Relaxed point defects in Al2ZnGeN4 (Pmn21)

Each is one defect in a periodic cell, named by the atoms that it adds and removes. Nearby atoms may have rearranged, and its site needn't be the most stable one. Unless it was free, the lattice is the bulk crystal's, which may come from another functional.

N in place of one Al atom (Al15Ge8N33Zn8, charge -3, atomic moments summing to 0.7 μB), loosely relaxed in r2SCAN:
64
Lattice="6.3178 5.4027 -5.0973 6.3178 -5.4027 -5.0973 -6.3178 5.4027 -5.0973" pbc="T T T"
N 6.334 4.496 -13.278
Al 7.902 3.61 -12.75
Al 4.762 3.614 -12.734
Zn 3.149 6.292 -12.673
N 1.669 3.799 -11.014
N 6.35 1.081 -10.874
N 4.651 3.55 -10.862
N 8.006 3.565 -10.864
N 1.721 8.911 -10.879
N 3.309 0.794 -10.761
N 9.506 0.923 -10.689
N 3.177 6.291 -10.645
Al 4.718 1.791 -10.218
Al 7.916 1.817 -10.195
Zn 0.049 4.392 -10.188
Ge 3.126 4.446 -10.228
Zn 6.308 4.519 -10.217
Al 1.605 7.176 -10.19
N 0.322 1.583 -9.869
N 3.164 -1.056 -8.332
N 9.528 -1.008 -8.322
N 7.81 1.837 -8.313
N -1.588 1.876 -8.251
N 4.873 1.859 -8.333
N 3.171 4.396 -8.328
N 1.498 7.245 -8.306
N -1.473 7.266 -8.318
N 6.297 -0.853 -8.166
N -0.004 4.54 -8.134
N 6.331 4.529 -8.143
Ge 0.056 0.979 -7.857
Al 4.749 -1.798 -7.663
Al 7.913 -1.795 -7.701
Zn 3.226 0.878 -7.72
Al 4.738 3.607 -7.671
Al 7.906 3.598 -7.652
Zn 3.198 6.32 -7.654
Ge 6.328 0.931 -7.622
N 1.607 1.883 -7.554
Al -1.584 3.613 -7.612
Al 1.604 3.671 -7.591
Ge -0.003 6.349 -7.642
N 4.64 -1.834 -5.788
N -0.086 0.954 -5.809
N 6.319 1.066 -5.755
N 4.597 3.519 -5.796
N -1.643 3.534 -5.749
N 1.666 3.735 -5.697
N 3.226 0.839 -5.587
Al 1.562 1.818 -5.481
Ge 3.171 -0.919 -5.086
Al -1.559 1.78 -5.118
Al 4.73 1.786 -5.092
Zn 6.331 4.31 -5.114
Ge -3.134 4.495 -5.124
Ge 3.19 4.523 -5.077
Zn -0.033 4.555 -5.094
Al 4.738 -3.536 -5.038
N 1.501 1.874 -3.363
N 3.158 -1.03 -3.215
N -1.465 1.858 -3.224
Ge 0.066 0.966 -2.613
Zn 3.107 0.954 -2.519
N -0.11 0.746 -0.709

N in place of one Al atom (Al15Ge8N33Zn8, charge -5, atomic moments summing to 0.6 μB), loosely relaxed in r2SCAN:
64
Lattice="6.3178 5.4027 -5.0973 6.3178 -5.4027 -5.0973 -6.3178 5.4027 -5.0973" pbc="T T T"
N 6.348 4.495 -13.262
Al 4.77 3.627 -12.747
Al 7.905 3.612 -12.745
Zn 3.102 6.305 -12.64
N 1.712 3.918 -11.102
N 6.33 1.095 -10.911
N 4.655 3.571 -10.874
N 8.009 3.578 -10.863
N 1.723 8.942 -10.874
N 3.351 0.794 -10.791
N 9.405 0.932 -10.697
N 3.195 6.334 -10.617
Al 4.721 1.81 -10.235
Al 7.869 1.837 -10.196
Ge 3.147 4.493 -10.237
Zn 6.318 4.56 -10.208
Al 1.598 7.193 -10.196
Zn 0.186 3.628 -10.04
N 0.373 1.561 -9.794
N 4.862 1.861 -8.356
N 3.178 -1.068 -8.326
N 9.553 -0.965 -8.336
N 7.787 1.855 -8.318
N 3.17 4.412 -8.34
N 1.505 7.245 -8.31
N -1.474 7.274 -8.335
N 6.287 -0.836 -8.172
N -1.666 1.882 -8.195
N 6.31 4.51 -8.167
N -0.009 4.502 -8.133
Ge 0.063 1.022 -7.934
Al 7.927 -1.782 -7.77
Zn 3.227 0.874 -7.734
Al 4.739 3.611 -7.682
Al 7.882 3.626 -7.652
Ge -0.007 6.334 -7.689
Al 4.775 -1.833 -7.644
Ge 6.315 0.943 -7.596
Al -1.611 3.61 -7.591
Al 1.618 3.695 -7.567
Zn 3.245 6.348 -7.647
N 1.631 1.91 -7.524
N 4.626 -1.907 -5.777
N -0.078 0.971 -5.839
N 6.324 1.18 -5.781
N 4.555 3.513 -5.812
N 5.935 -4.679 -5.684
N -1.643 3.543 -5.729
N 1.647 3.786 -5.711
N 3.254 0.809 -5.631
Al 1.58 1.838 -5.508
Ge 3.204 -0.931 -5.088
Al -1.517 1.788 -5.085
Al 4.73 1.782 -5.11
Zn 6.308 4.321 -5.108
Ge -3.133 4.513 -5.12
Ge 3.178 4.547 -5.088
Zn -0.045 4.581 -5.093
Al 4.651 -3.615 -4.979
N 1.603 1.97 -3.548
N 3.151 -1.018 -3.216
N -1.4 1.835 -3.204
Ge 0.208 0.977 -2.464
Zn 3.052 0.985 -2.539

N in place of one Ge atom (Al16Ge7N33Zn8, charge +1), loosely relaxed in r2SCAN:
64
Lattice="6.3178 5.4027 -5.0973 6.3178 -5.4027 -5.0973 -6.3178 5.4027 -5.0973" pbc="T T T"
N 6.308 4.881 -13.162
Al 4.72 3.711 -12.716
Al 7.896 3.71 -12.717
Zn 3.171 6.281 -12.731
N 7.99 3.578 -10.85
N 6.309 1.041 -10.846
N 1.649 3.502 -10.84
N 4.629 3.579 -10.849
N 1.65 8.984 -10.847
N 3.13 0.88 -10.665
N 9.486 0.879 -10.667
N 3.118 6.256 -10.684
Zn 6.311 4.522 -10.258
Al 1.517 1.745 -10.172
Al 4.721 1.811 -10.189
Al 7.897 1.811 -10.189
Ge 3.118 4.449 -10.181
Al 1.559 7.225 -10.183
Zn -0.011 9.948 -10.17
N 3.173 -1.029 -8.312
N 9.442 -1.03 -8.311
N 4.807 1.834 -8.299
N 7.811 1.835 -8.299
N 3.095 4.309 -8.304
N -1.472 7.338 -8.291
N 1.45 7.337 -8.292
N -1.244 1.69 -8.195
N 1.22 1.691 -8.196
N 6.308 4.517 -8.194
N 6.307 -0.888 -8.125
N -0.01 4.568 -8.145
Al 4.74 -1.842 -7.653
Al 7.875 -1.841 -7.654
Zn 3.135 6.317 -7.659
Zn 3.131 0.877 -7.632
Ge 6.31 0.921 -7.63
N -0.011 0.971 -7.649
Al -1.515 3.58 -7.621
Al 1.495 3.579 -7.621
Al 4.725 3.597 -7.648
Al 7.892 3.597 -7.647
Ge -0.012 6.376 -7.624
N -0.01 1.048 -6.099
N 6.308 -4.391 -5.82
N 6.308 1.035 -5.753
N -1.68 3.558 -5.763
N 1.661 3.559 -5.764
N 4.648 3.581 -5.751
N 4.65 -1.901 -5.742
N 3.18 0.854 -5.588
Al -1.607 1.78 -5.2
Al 1.587 1.781 -5.201
Al 4.781 -3.658 -5.076
Ge 3.181 -0.953 -5.082
Zn 6.308 -0.9 -5.108
Al 4.739 1.822 -5.085
Ge -3.162 4.471 -5.091
Zn -0.01 4.509 -5.077
Ge 3.143 4.47 -5.09
N -1.482 1.807 -3.297
N 1.461 1.808 -3.298
N 3.203 -1.092 -3.205
Ge -0.01 0.907 -2.59
Zn 3.16 0.915 -2.561

N in place of one Ge atom (Al16Ge7N33Zn8, charge -1), loosely relaxed in r2SCAN:
64
Lattice="6.3178 5.4027 -5.0973 6.3178 -5.4027 -5.0973 -6.3178 5.4027 -5.0973" pbc="T T T"
N 6.318 4.172 -13.28
Al 4.748 3.543 -12.766
Al 7.888 3.543 -12.766
Zn 3.282 6.293 -12.75
N 6.318 1.062 -10.855
N 4.619 3.546 -10.865
N 8.017 3.546 -10.865
N 1.684 8.948 -10.89
N 1.656 3.532 -10.84
N 3.172 6.267 -10.707
N 3.107 0.895 -10.628
N 9.53 0.894 -10.629
Zn 6.318 4.609 -10.541
Al 4.724 1.807 -10.181
Al 7.913 1.807 -10.181
Zn 0 4.512 -10.178
Ge 3.153 4.461 -10.196
Al 1.595 7.201 -10.194
Al 1.504 1.785 -10.11
Zn 0.001 9.866 -10.085
N 3.162 -1.051 -8.298
N 9.474 -1.052 -8.298
N 4.809 1.812 -8.297
N 7.827 1.812 -8.297
N 3.152 4.33 -8.319
N -1.563 7.155 -8.31
N 1.564 7.155 -8.31
N -1.255 1.905 -8.183
N 1.255 1.905 -8.18
N 6.318 4.523 -8.231
N 6.318 -0.886 -8.122
N 0 4.588 -8.128
Zn 3.037 0.891 -7.653
Al 4.754 3.59 -7.673
Al 7.883 3.59 -7.673
Al 4.743 -1.827 -7.645
Al 7.893 -1.826 -7.644
Ge 6.318 0.919 -7.629
N 0 1.273 -7.605
Al -1.544 3.67 -7.608
Al 1.545 3.671 -7.608
Zn 3.213 6.274 -7.625
Ge 0.001 6.384 -7.647
N 0.002 1.245 -6.068
N 6.319 -4.408 -5.779
N 6.318 1.037 -5.754
N 4.635 3.546 -5.792
N 4.663 -1.87 -5.744
N -1.686 3.624 -5.742
N 1.687 3.623 -5.742
N 3.147 0.864 -5.609
Al -1.577 1.839 -5.18
Al 1.579 1.838 -5.177
Ge 3.166 -0.943 -5.099
Al 4.724 1.798 -5.097
Ge -3.194 4.48 -5.071
Zn 0 4.53 -5.078
Ge 3.195 4.48 -5.071
Al 4.815 -3.617 -5.015
N -1.461 1.827 -3.273
N 1.462 1.827 -3.27
N 3.167 -1.073 -3.221
Ge 0 0.895 -2.565
Zn 3.106 0.871 -2.527

N in place of one Ge atom (Al16Ge7N33Zn8, charge -3), loosely relaxed in r2SCAN:
64
Lattice="6.3178 5.4027 -5.0973 6.3178 -5.4027 -5.0973 -6.3178 5.4027 -5.0973" pbc="T T T"
N 6.321 4.059 -13.292
Zn 3.363 6.341 -12.761
Al 4.743 3.532 -12.75
Al 7.898 3.53 -12.749
N 4.596 3.512 -10.857
N 8.043 3.512 -10.857
N 1.655 3.601 -10.864
N 1.689 8.953 -10.861
N 6.319 1.062 -10.839
N 3.166 6.274 -10.704
N 3.13 0.87 -10.65
N 9.51 0.868 -10.649
Zn 6.32 4.493 -10.378
Al 1.494 1.804 -10.235
Al 4.711 1.792 -10.162
Al 7.929 1.791 -10.163
Zn 0.001 4.522 -10.156
Ge 3.157 4.471 -10.183
Al 1.595 7.209 -10.182
Zn 0 10.026 -10.045
N -1.359 1.99 -8.383
N 1.338 1.98 -8.39
N 3.144 -1.014 -8.293
N 9.495 -1.014 -8.294
N -0.008 1.162 -8.309
N 4.799 1.812 -8.281
N 7.834 1.813 -8.282
N 3.164 4.337 -8.303
N -1.565 7.138 -8.304
N 1.569 7.136 -8.304
N 6.317 4.46 -8.167
N 6.319 -0.865 -8.134
N 0 4.59 -8.108
Zn 2.948 0.934 -7.663
Al 4.726 -1.772 -7.632
Al 7.912 -1.771 -7.633
Ge 6.317 0.935 -7.625
Al -1.551 3.637 -7.622
Al 1.546 3.629 -7.626
Al 4.754 3.587 -7.636
Al 7.881 3.589 -7.636
Zn -3.195 6.264 -7.6
Zn 3.198 6.259 -7.599
Ge 0.002 6.39 -7.636
N 6.32 -4.37 -5.97
N 4.667 -1.803 -5.765
N 4.632 3.55 -5.764
N 6.319 1.054 -5.748
N -1.671 3.585 -5.742
N 1.673 3.583 -5.745
N 3.154 0.871 -5.608
N 0.001 0.998 -5.264
Al 4.83 -3.602 -5.129
Ge 3.165 -0.932 -5.086
Al -1.573 1.803 -5.08
Al 1.575 1.803 -5.079
Al 4.725 1.806 -5.085
Ge -3.178 4.468 -5.069
Zn 0.001 4.509 -5.091
Ge 3.179 4.467 -5.07
N 3.151 -1.058 -3.205
N -1.575 1.905 -3.183
N 1.577 1.906 -3.183
Ge 0.001 0.937 -2.8

N in place of one Ge atom (Al16Ge7N33Zn8, charge -5), loosely relaxed in r2SCAN:
64
Lattice="6.3178 5.4027 -5.0973 6.3178 -5.4027 -5.0973 -6.3178 5.4027 -5.0973" pbc="T T T"
N 6.407 4.193 -13.47
Al 7.897 3.574 -12.796
Al 4.92 4.546 -12.609
N 5.002 6.433 -12.329
N 6.32 1.038 -10.854
N 8.049 3.508 -10.895
N 1.673 3.569 -10.858
N 4.637 3.644 -10.881
N 1.74 8.923 -10.887
N 3.175 0.846 -10.697
N 9.485 0.836 -10.728
N 3.019 6.248 -10.565
Al 4.72 1.849 -10.263
Al 1.535 1.769 -10.186
Al 7.934 1.77 -10.225
Zn 6.381 4.382 -10.17
Zn 0.017 4.501 -10.17
Ge 3.125 4.47 -10.122
Al 1.537 7.222 -10.127
N 4.819 1.83 -8.361
N -1.602 1.945 -8.439
N 1.586 1.912 -8.405
N 7.757 1.852 -8.351
N -1.508 7.03 -8.361
N 3.197 -1.047 -8.324
N 9.481 -0.952 -8.329
N 3.184 4.369 -8.26
N 1.529 7.176 -8.264
N 6.342 -0.873 -8.139
N 6.32 4.427 -8.076
N 0.048 4.52 -8.128
Al 4.754 -1.819 -7.654
Zn 3.026 0.903 -7.691
Ge 6.282 0.939 -7.666
Al 1.583 3.514 -7.66
Al -1.554 3.61 -7.709
Ge -0.014 6.346 -7.654
Zn 3.209 6.298 -7.674
Al 7.971 -1.767 -7.619
Zn 9.321 0.948 -7.564
Al 4.737 3.565 -7.636
Al 7.902 3.589 -7.643
Zn -3.125 6.313 -7.613
N 6.334 -4.371 -5.948
N 4.667 -1.839 -5.765
N 6.307 1.051 -5.791
N 1.673 3.532 -5.754
N 4.616 3.517 -5.78
N -1.64 3.558 -5.823
N 3.182 0.855 -5.629
Al -1.515 1.668 -5.415
Al 4.799 -3.654 -5.152
Ge 3.173 -0.935 -5.102
Al 4.738 1.798 -5.053
Ge -3.116 4.444 -5.101
Zn 0.005 4.471 -5.112
Ge 3.17 4.45 -5.09
Zn 6.342 4.574 -5.139
N 0.09 0.887 -4.969
Al 1.636 1.781 -5.041
N 3.13 -1.029 -3.234
N -1.563 1.904 -3.248
N 1.636 1.933 -3.148
Ge 0.016 0.957 -2.907

N in place of one Ge atom (Al16Ge7N33Zn8, charge -7), loosely relaxed in r2SCAN:
64
Lattice="6.3178 5.4027 -5.0973 6.3178 -5.4027 -5.0973 -6.3178 5.4027 -5.0973" pbc="T T T"
N 5.359 5.405 -13.552
N 6.459 4.302 -13.375
Al 4.731 3.799 -12.816
Al 7.977 3.663 -12.667
Zn 3.402 6.27 -12.74
N 4.689 3.589 -10.887
N 1.793 8.863 -10.864
N 6.404 1.143 -10.835
N 1.723 3.591 -10.834
N 8.169 3.585 -10.794
N 9.548 0.791 -10.696
N 3.158 6.258 -10.702
N 3.246 0.907 -10.638
Zn 6.432 4.572 -10.265
Al 1.605 1.806 -10.151
Al 4.792 1.862 -10.174
Ge 3.194 4.469 -10.183
Al 1.61 7.169 -10.178
Zn 0.062 9.709 -10.235
Al 8.106 1.858 -10.105
N 1.559 1.974 -8.388
N 9.272 -1.098 -8.284
N 3.242 -1.026 -8.276
N 4.801 1.873 -8.299
N 7.749 1.876 -8.275
N 3.162 4.42 -8.302
N -1.51 7.328 -8.294
N 1.533 7.267 -8.291
N 6.262 -0.787 -8.202
N 6.278 4.505 -8.127
N -0.029 4.629 -8.089
Al 1.537 3.589 -7.668
Al -1.713 3.768 -7.653
Al 4.813 -1.902 -7.646
Al 7.726 -1.785 -7.564
Zn 2.982 0.952 -7.594
Ge 6.288 0.978 -7.636
Al 4.711 3.615 -7.638
Al 7.895 3.636 -7.627
Zn 3.189 6.316 -7.59
Ge 0.001 6.444 -7.62
Zn -3.233 6.533 -7.582
N 5.344 -2.443 -6.056
N 6.566 -4.661 -5.788
N 4.617 3.511 -5.776
N -1.639 3.603 -5.751
N 1.64 3.614 -5.784
N 6.309 1.048 -5.742
N -0.003 1.019 -5.624
N 3.072 1.041 -5.575
Al -1.533 1.773 -5.184
Zn 6.149 -0.986 -5.059
Al 1.48 1.842 -5.12
Al 4.683 1.782 -5.078
Ge -3.126 4.491 -5.065
Zn 0.024 4.572 -5.131
Ge 3.151 4.443 -5.037
Ge 3.418 -0.828 -4.914
Al 5.028 -3.918 -4.838
N 4.201 -3.066 -3.481
N -1.552 1.788 -3.315
N 1.396 1.929 -3.201
N 2.991 -0.722 -2.985
Ge -0.042 0.959 -2.52

N in place of one Ge atom (Al16Ge7N33Zn8, charge -2, atomic moments summing to 0.7 μB), loosely relaxed in r2SCAN:
64
Lattice="6.3178 5.4027 -5.0973 6.3178 -5.4027 -5.0973 -6.3178 5.4027 -5.0973" pbc="T T T"
N 6.318 4.368 -13.273
Al 4.786 3.6 -12.775
Al 7.85 3.6 -12.776
Zn 3.337 6.309 -12.763
N 4.609 3.504 -10.877
N 8.028 3.504 -10.878
N 1.662 3.585 -10.858
N 1.695 8.933 -10.866
N 6.318 1.03 -10.849
N 3.14 0.856 -10.655
N 9.497 0.856 -10.655
N 3.178 6.262 -10.709
Al 1.494 1.771 -10.331
Zn 6.318 4.441 -10.329
Al 4.718 1.78 -10.181
Al 7.918 1.78 -10.182
Zn 0 4.514 -10.184
Ge 3.169 4.454 -10.192
Al 1.595 7.193 -10.197
Zn 0.001 9.948 -10.124
N -1.244 1.91 -8.448
N 1.245 1.91 -8.448
N 3.141 -1.013 -8.308
N 9.495 -1.013 -8.308
N 4.79 1.8 -8.296
N 7.846 1.8 -8.297
N 3.15 4.328 -8.31
N -1.522 7.197 -8.317
N 1.523 7.198 -8.317
N 6.318 -0.881 -8.144
N 6.318 4.412 -8.141
N 0 4.589 -8.141
Zn 2.98 0.907 -7.666
N 0 1.834 -7.732
Al 4.717 -1.774 -7.63
Al 7.919 -1.774 -7.63
Ge 6.318 0.923 -7.644
Al -1.528 3.611 -7.643
Al 1.529 3.611 -7.643
Al 4.746 3.571 -7.639
Al 7.89 3.571 -7.639
Zn -3.146 6.272 -7.614
Zn 3.147 6.272 -7.614
Ge 0.001 6.375 -7.645
N 6.318 -4.424 -5.97
N 4.657 -1.818 -5.761
N 6.318 1.041 -5.769
N -1.673 3.539 -5.767
N 1.674 3.539 -5.767
N 4.624 3.53 -5.768
N 3.141 0.86 -5.611
Al 4.825 -3.632 -5.234
Ge 3.15 -0.948 -5.095
Al 4.724 1.791 -5.1
Ge -3.17 4.448 -5.082
Ge 3.171 4.448 -5.082
Zn 0 4.474 -5.102
N 0.001 0.942 -5.05
Al -1.581 1.788 -5.033
Al 1.582 1.788 -5.033
N 3.168 -1.074 -3.213
N -1.598 1.896 -3.137
N 1.599 1.896 -3.137
Ge 0.001 0.902 -2.878

N in place of one Ge atom (Al16Ge7N33Zn8, charge -4, atomic moments summing to 0.7 μB), loosely relaxed in r2SCAN:
64
Lattice="6.3178 5.4027 -5.0973 6.3178 -5.4027 -5.0973 -6.3178 5.4027 -5.0973" pbc="T T T"
N 6.441 4.329 -13.419
Al 7.905 3.6 -12.789
Al 4.86 4.322 -12.655
N 4.878 6.42 -12.391
N 6.323 1.039 -10.852
N 8.054 3.511 -10.891
N 1.67 3.566 -10.863
N 4.627 3.621 -10.873
N 1.74 8.923 -10.883
N 3.181 0.84 -10.703
N 9.493 0.849 -10.696
N 3.031 6.235 -10.592
Al 1.544 1.765 -10.192
Al 4.72 1.834 -10.246
Al 7.929 1.779 -10.22
Zn 6.377 4.398 -10.209
Zn 0.022 4.505 -10.182
Zn 0.036 9.973 -10.217
Ge 3.124 4.452 -10.117
Al 1.545 7.222 -10.134
N -1.457 1.916 -8.392
N 1.589 1.937 -8.411
N 3.207 -1.041 -8.32
N 9.446 -0.993 -8.341
N 4.822 1.838 -8.35
N 7.768 1.848 -8.34
N 3.187 4.392 -8.257
N -1.5 7.176 -8.319
N 1.524 7.202 -8.272
N 6.335 -0.876 -8.136
N 6.33 4.434 -8.104
N 0.04 4.557 -8.14
Al 4.754 -1.826 -7.651
Zn 3.022 0.911 -7.689
Ge 6.273 0.937 -7.657
Al 1.584 3.539 -7.665
Al -1.532 3.638 -7.686
Zn 3.201 6.316 -7.661
Ge -0.018 6.379 -7.651
Al 7.938 -1.802 -7.624
Al 4.745 3.578 -7.637
Al 7.908 3.595 -7.64
Zn -3.111 6.319 -7.625
Zn 9.227 0.847 -7.529
N 6.34 -4.375 -5.953
N 4.676 -1.86 -5.751
N 6.306 1.052 -5.78
N -1.637 3.548 -5.816
N 1.671 3.539 -5.765
N 4.628 3.533 -5.775
N 3.198 0.852 -5.617
Al -1.532 1.678 -5.368
Al 4.815 -3.672 -5.161
Ge 3.182 -0.941 -5.104
N 0.085 0.902 -5.052
Al 1.635 1.779 -5.064
Ge -3.114 4.445 -5.097
Ge 3.162 4.449 -5.103
Zn 0.007 4.474 -5.107
Al 4.739 1.813 -5.048
N -1.559 1.894 -3.266
N 3.158 -1.047 -3.232
N 1.623 1.901 -3.165
Ge 0.014 0.942 -2.908

Zn in place of one N atom (Al16Ge8N31Zn9, charge +1), loosely relaxed in r2SCAN:
64
Lattice="6.3178 5.4027 -5.0973 6.3178 -5.4027 -5.0973 -6.3178 5.4027 -5.0973" pbc="T T T"
N 6.318 4.529 -13.224
Al 4.716 3.687 -12.721
Al 7.919 3.686 -12.721
N 1.704 3.524 -10.886
N 1.679 8.99 -10.869
N 6.318 1.097 -10.814
N 4.633 3.601 -10.84
N 8.003 3.601 -10.841
N 3.178 0.88 -10.7
N 9.457 0.88 -10.7
N 3.136 6.275 -10.657
Al 1.592 1.768 -10.192
Al 4.727 1.839 -10.195
Al 7.909 1.84 -10.195
Ge 3.144 4.476 -10.171
Zn 6.318 4.51 -10.189
Al 1.586 7.251 -10.168
Zn 0 9.906 -10.17
Zn -0.001 4.503 -8.501
N 3.188 -1.01 -8.32
N 9.447 -1.01 -8.32
N -1.558 1.67 -8.311
N 1.557 1.67 -8.311
N 4.814 1.88 -8.312
N 7.821 1.88 -8.312
N 3.129 4.356 -8.294
N -1.547 7.398 -8.307
N 1.546 7.398 -8.307
N 6.318 -0.865 -8.083
N 6.318 4.542 -8.144
Al 4.707 -1.844 -7.698
Al 7.928 -1.844 -7.698
Ge 6.318 1 -7.694
Zn 3.242 0.842 -7.602
Zn 9.393 0.842 -7.602
Ge -0.001 0.902 -7.63
Al -1.78 3.314 -7.551
Al 1.778 3.315 -7.551
Al 4.756 3.629 -7.64
Al 7.879 3.629 -7.64
Zn -3.107 6.318 -7.637
Zn 3.107 6.317 -7.637
Ge 0 6.554 -7.643
N 4.614 -1.879 -5.789
N 0 1.042 -5.76
N 6.317 1.082 -5.782
N 4.638 3.588 -5.772
N 6.318 -4.369 -5.746
Zn 6.318 -0.905 -5.749
N -1.682 3.531 -5.717
N 1.682 3.531 -5.718
N 3.182 0.873 -5.56
Zn 0 4.535 -5.167
Al 4.726 -3.634 -5.095
Ge 3.174 -0.927 -5.073
Al -1.581 1.762 -5.059
Al 1.581 1.762 -5.059
Al 4.732 1.849 -5.071
Ge -3.165 4.497 -5.085
Ge 3.165 4.497 -5.085
N 3.188 -1.046 -3.196
N -1.488 1.806 -3.198
N 1.487 1.806 -3.198
Ge 0 0.924 -2.516

Zn in place of one N atom (Al16Ge8N31Zn9, charge +3), loosely relaxed in r2SCAN:
64
Lattice="6.3178 5.4027 -5.0973 6.3178 -5.4027 -5.0973 -6.3178 5.4027 -5.0973" pbc="T T T"
N 6.338 4.557 -13.228
Al 7.886 3.597 -12.724
Al 4.744 3.653 -12.716
Zn 3.176 6.34 -12.738
Al 1.558 1.778 -11.25
N 1.65 3.58 -10.902
N 6.302 1.038 -10.846
N 4.623 3.569 -10.844
N 7.982 3.55 -10.848
N 1.65 8.973 -10.842
N 9.473 0.878 -10.691
N 3.137 6.274 -10.695
N 3.076 0.933 -10.572
Al 4.747 1.827 -10.192
Al 7.891 1.796 -10.183
Ge 3.138 4.482 -10.214
Zn 6.313 4.487 -10.226
Al 1.568 7.207 -10.189
Zn -0.006 9.914 -10.178
Zn 2.118 1.821 -8.879
N 3.155 -1.04 -8.288
N 9.495 -0.994 -8.304
N 4.78 1.814 -8.29
N 7.795 1.84 -8.3
N -1.428 1.857 -8.301
N 3.093 4.279 -8.327
N 1.478 7.248 -8.305
N -1.469 7.299 -8.28
N 6.273 4.465 -8.184
N 6.27 -0.85 -8.143
N -0.033 4.564 -8.125
Al 7.876 -1.648 -7.722
Al 4.742 -1.842 -7.636
Ge 0.045 0.947 -7.608
Ge 6.327 0.94 -7.616
Al -1.582 3.6 -7.622
Al 4.705 3.569 -7.626
Al 7.866 3.587 -7.624
Zn 3.119 6.331 -7.63
Ge -0.006 6.379 -7.617
Al 1.521 3.863 -7.456
Zn 3.474 0.651 -7.346
N 6.256 -4.41 -5.85
N 4.64 -1.848 -5.754
N -1.705 3.59 -5.75
N 4.635 3.563 -5.756
N 6.304 1.032 -5.75
N 0.015 1.06 -5.727
N 1.659 3.572 -5.652
N 3.161 0.861 -5.444
Al 4.746 -3.604 -5.093
Zn 6.3 -0.906 -5.086
Al -1.617 1.815 -5.138
Al 4.766 1.837 -5.056
Ge -3.197 4.463 -5.069
Zn -0.064 4.532 -5.067
Ge 3.192 4.499 -5.065
Ge 3.144 -0.993 -5.05
Al 1.576 1.808 -5.012
N -1.555 1.833 -3.263
N 3.141 -1.07 -3.181
N 1.46 1.836 -3.03
Zn 3.285 0.831 -2.72
Ge -0.173 0.828 -2.628

Zn in place of one N atom (Al16Ge8N31Zn9, charge +5), relaxed in r2SCAN:
64
Lattice="6.3178 5.4027 -5.0973 6.3178 -5.4027 -5.0973 -6.3178 5.4027 -5.0973" pbc="T T T"
N 6.305 4.513 -13.242
Al 4.693 3.59 -12.735
Al 7.88 3.59 -12.713
Al 1.549 1.776 -11.158
N 6.353 1.003 -10.885
N 1.652 3.594 -10.919
N 4.631 3.566 -10.861
N 7.976 3.543 -10.847
N 1.648 8.988 -10.838
N 9.478 0.86 -10.695
N 3.138 6.298 -10.697
N 3.099 0.956 -10.53
Al 4.843 1.804 -10.259
Ge 3.14 4.512 -10.282
Al 7.903 1.79 -10.183
Zn 6.32 4.442 -10.179
Al 1.552 7.222 -10.201
Zn 2.762 2.202 -8.968
N 3.052 4.101 -8.375
N 3.141 -1.054 -8.282
N 9.478 -0.995 -8.303
N 4.791 1.817 -8.319
N 7.783 1.846 -8.307
N -1.428 1.869 -8.309
N 1.468 7.245 -8.32
N -1.503 7.267 -8.292
N 6.272 4.473 -8.17
N 6.262 -0.854 -8.147
N -0.051 4.567 -8.149
Al 7.859 -1.676 -7.727
Ge -0.025 6.379 -7.654
Al 4.748 -1.843 -7.628
Ge 6.335 0.926 -7.618
Zn 9.425 0.926 -7.647
Al -1.59 3.626 -7.607
Al 4.748 3.566 -7.595
Al 7.868 3.591 -7.618
Zn 3.118 6.474 -7.584
Ge -0.28 0.762 -7.481
Al 1.499 4.042 -7.396
Zn 3.499 0.582 -7.336
N 6.255 -4.421 -5.831
N 4.636 -1.853 -5.751
N 6.297 1.031 -5.76
N -0.016 1.042 -5.703
N -1.714 3.604 -5.741
N 1.651 3.557 -5.66
N 4.63 3.553 -5.746
N 3.142 0.854 -5.466
Al 4.752 -3.607 -5.112
Zn 6.299 -0.909 -5.1
Al 4.753 1.82 -5.071
Al -1.646 1.854 -5.097
Ge -3.207 4.477 -5.054
Zn -0.074 4.52 -5.052
Ge 3.192 4.484 -5.059
Zn 6.307 4.505 -5.1
Ge 3.14 -1.004 -5.047
Al 1.57 1.8 -5.021
N 3.137 -1.074 -3.182
N -1.548 1.825 -3.242
N 1.45 1.826 -3.03
Zn 3.223 0.832 -2.766
Ge -0.154 0.834 -2.606

Zn in place of one N atom (Al16Ge8N31Zn9, charge -1, atomic moments summing to 1.1 μB), loosely relaxed in r2SCAN:
64
Lattice="6.3178 5.4027 -5.0973 6.3178 -5.4027 -5.0973 -6.3178 5.4027 -5.0973" pbc="T T T"
N 6.317 4.471 -13.413
Al 4.771 3.615 -12.767
Al 7.864 3.615 -12.768
Zn 3.225 6.342 -12.739
N 4.601 3.483 -10.884
N 8.034 3.483 -10.884
N 1.673 3.63 -10.858
N 1.691 8.942 -10.852
N 6.318 1.018 -10.839
N 3.147 0.871 -10.709
N 9.488 0.87 -10.71
N 3.079 6.289 -10.683
Al 1.57 1.837 -10.316
Al 4.707 1.754 -10.193
Al 7.928 1.754 -10.193
Zn 0 4.52 -10.174
Ge 3.179 4.488 -10.186
Al 1.536 7.209 -10.18
Zn 6.318 4.104 -10.013
N -1.516 1.889 -8.465
N 1.514 1.888 -8.465
N 3.136 -1.002 -8.306
N 9.498 -1.002 -8.306
N 4.821 1.835 -8.316
N 7.813 1.836 -8.315
N 3.17 4.375 -8.312
N -1.471 7.238 -8.305
N 1.47 7.238 -8.305
N 6.317 -0.857 -8.148
N 0 4.525 -8.12
N 6.317 4.456 -8.021
Ge -0.002 0.936 -7.816
Al -1.582 3.575 -7.664
Al 1.581 3.574 -7.664
Al 4.724 -1.73 -7.614
Al 7.911 -1.73 -7.614
Zn 3.091 0.939 -7.642
Ge 6.317 0.943 -7.65
Al 4.715 3.579 -7.616
Al 7.919 3.58 -7.616
Zn -3.119 6.289 -7.628
Ge -0.001 6.325 -7.619
Zn 3.118 6.289 -7.628
N 6.317 -4.346 -5.886
N 4.644 -1.772 -5.761
N 6.317 1.043 -5.779
N 4.626 3.539 -5.755
N -1.721 3.597 -5.766
N 1.721 3.597 -5.765
Zn 0 0.787 -5.641
N 3.239 0.886 -5.585
Al 4.747 -3.566 -5.219
Zn 6.317 4.533 -5.222
Ge 3.138 -0.914 -5.088
Al 4.781 1.807 -5.082
Zn 0 4.442 -5.107
Ge -3.196 4.504 -5.082
Ge 3.196 4.503 -5.082
Al -1.782 1.907 -4.96
Al 1.781 1.907 -4.959
N 3.146 -1.027 -3.215
N -1.577 1.916 -3.101
N 1.576 1.916 -3.1
Ge 0 0.948 -2.72
